Relaxed structures: CuZn(110) on ZrN(001) (rock salt structure)

The metal film is strained to fit the substrate, and the learned potential PET-MAD placed it. DFT then relaxed the substrate's upper half and the film's two nearest planes, with the rest of the film rigid.

The substrate's slab alone (36 N and 36 Zr atoms), relaxed in r2SCAN+rVV10:
72
Lattice="3.2365 6.4731 0 -12.9461 3.2365 0 0 0 26.9468" pbc="T T F"
N 0 0 5.5
N -9.709 3.236 5.5
N -6.473 3.236 5.5
N -3.236 3.236 5.5
N 0 3.236 5.5
N -9.709 6.473 5.5
N -6.473 6.473 5.5
N -3.236 6.473 5.5
N 0 6.473 5.5
Zr -4.855 1.618 5.649
Zr -1.618 1.618 5.649
Zr -11.328 4.855 5.649
Zr -8.092 4.854 5.649
Zr -4.855 4.854 5.649
Zr -1.618 4.854 5.649
Zr 1.618 4.855 5.649
Zr -8.091 8.091 5.649
Zr -4.855 8.091 5.649
Zr 0 0 7.828
N -4.855 1.618 7.828
N -1.618 1.618 7.828
Zr -9.71 3.236 7.828
Zr -6.473 3.236 7.828
Zr -3.237 3.237 7.828
Zr 0 3.237 7.828
N -11.328 4.855 7.828
N -8.091 4.855 7.828
N -4.855 4.855 7.828
N -1.618 4.855 7.828
N 1.618 4.855 7.828
Zr -9.71 6.473 7.828
Zr -6.473 6.473 7.828
Zr -3.236 6.473 7.828
Zr 0 6.473 7.828
N -8.091 8.091 7.828
N -4.855 8.091 7.828
Zr -4.855 1.618 10.107
Zr -1.619 1.618 10.107
N -9.71 3.236 10.149
N -6.474 3.236 10.149
N -3.237 3.236 10.149
N -0.001 3.236 10.149
Zr -11.328 4.854 10.107
Zr -8.092 4.854 10.107
Zr -4.855 4.854 10.107
Zr -1.619 4.854 10.107
Zr 1.618 4.854 10.107
N -9.71 6.472 10.149
N -6.474 6.472 10.149
N -3.237 6.472 10.149
N -0.001 6.472 10.149
N 3.236 6.472 10.149
Zr -8.092 8.091 10.107
Zr -4.855 8.091 10.107
Zr -9.71 3.235 12.31
Zr -6.474 3.235 12.31
Zr -3.237 3.235 12.31
Zr -0.001 3.235 12.31
Zr -9.71 6.472 12.31
Zr -6.474 6.472 12.31
Zr -3.237 6.472 12.31
Zr -0.001 6.472 12.31
Zr 3.236 6.472 12.31
N -4.856 1.617 12.455
N -1.619 1.617 12.455
N -11.329 4.854 12.455
N -8.092 4.854 12.455
N -4.856 4.854 12.455
N -1.619 4.854 12.455
N 1.617 4.854 12.455
N -8.092 8.09 12.455
N -4.856 8.09 12.455

The strained film alone (32 Cu and 32 Zn atoms), relaxed in r2SCAN+rVV10:
64
Lattice="3.2365 6.4731 0 -12.9461 3.2365 0 0 0 26.9468" pbc="T T F"
Zn -1.99 0.929 14.602
Zn -6.44 2.952 14.602
Zn -2.394 3.761 14.602
Zn 1.651 4.57 14.602
Zn -10.89 4.975 14.602
Zn -6.844 5.784 14.602
Zn -2.799 6.593 14.602
Zn -7.249 8.616 14.602
Cu -4.215 1.941 14.784
Cu -0.169 2.75 14.784
Cu -8.665 3.964 14.784
Cu -4.619 4.773 14.784
Cu -0.574 5.582 14.784
Cu -9.069 6.795 14.784
Cu -5.024 7.605 14.784
Cu -9.474 9.627 14.784
Cu -2.193 2.346 16.743
Cu -10.689 3.559 16.743
Cu -6.644 4.368 16.743
Cu -2.598 5.178 16.743
Cu 1.448 5.987 16.743
Cu -11.094 6.391 16.743
Cu -7.048 7.2 16.743
Cu -3.002 8.009 16.743
Zn 0.032 1.334 16.797
Zn -8.464 2.548 16.797
Zn -4.418 3.357 16.797
Zn -0.373 4.166 16.797
Zn -8.869 5.38 16.797
Zn -4.823 6.189 16.797
Zn -0.777 6.998 16.797
Zn -9.273 8.212 16.797
Zn -1.986 0.931 18.841
Cu -4.211 1.943 18.841
Cu -0.166 2.752 18.841
Zn -6.436 2.954 18.841
Zn -2.391 3.763 18.841
Cu -8.661 3.966 18.841
Zn 1.655 4.573 18.841
Cu -4.616 4.775 18.841
Zn -10.887 4.977 18.841
Cu -0.57 5.584 18.841
Zn -6.841 5.786 18.841
Zn -2.795 6.595 18.841
Cu -9.066 6.798 18.841
Cu -5.02 7.607 18.841
Zn -7.245 8.618 18.841
Cu -9.47 9.63 18.841
Zn 0.037 1.336 20.896
Cu -2.188 2.347 20.897
Zn -8.459 2.55 20.896
Zn -4.413 3.359 20.896
Cu -10.684 3.561 20.897
Zn -0.368 4.168 20.896
Cu -6.639 4.37 20.897
Cu -2.593 5.179 20.897
Zn -8.864 5.382 20.896
Cu 1.453 5.988 20.897
Zn -4.818 6.191 20.896
Cu -11.089 6.393 20.897
Zn -0.772 7 20.896
Cu -7.043 7.202 20.897
Cu -2.997 8.011 20.897
Zn -9.268 8.214 20.896
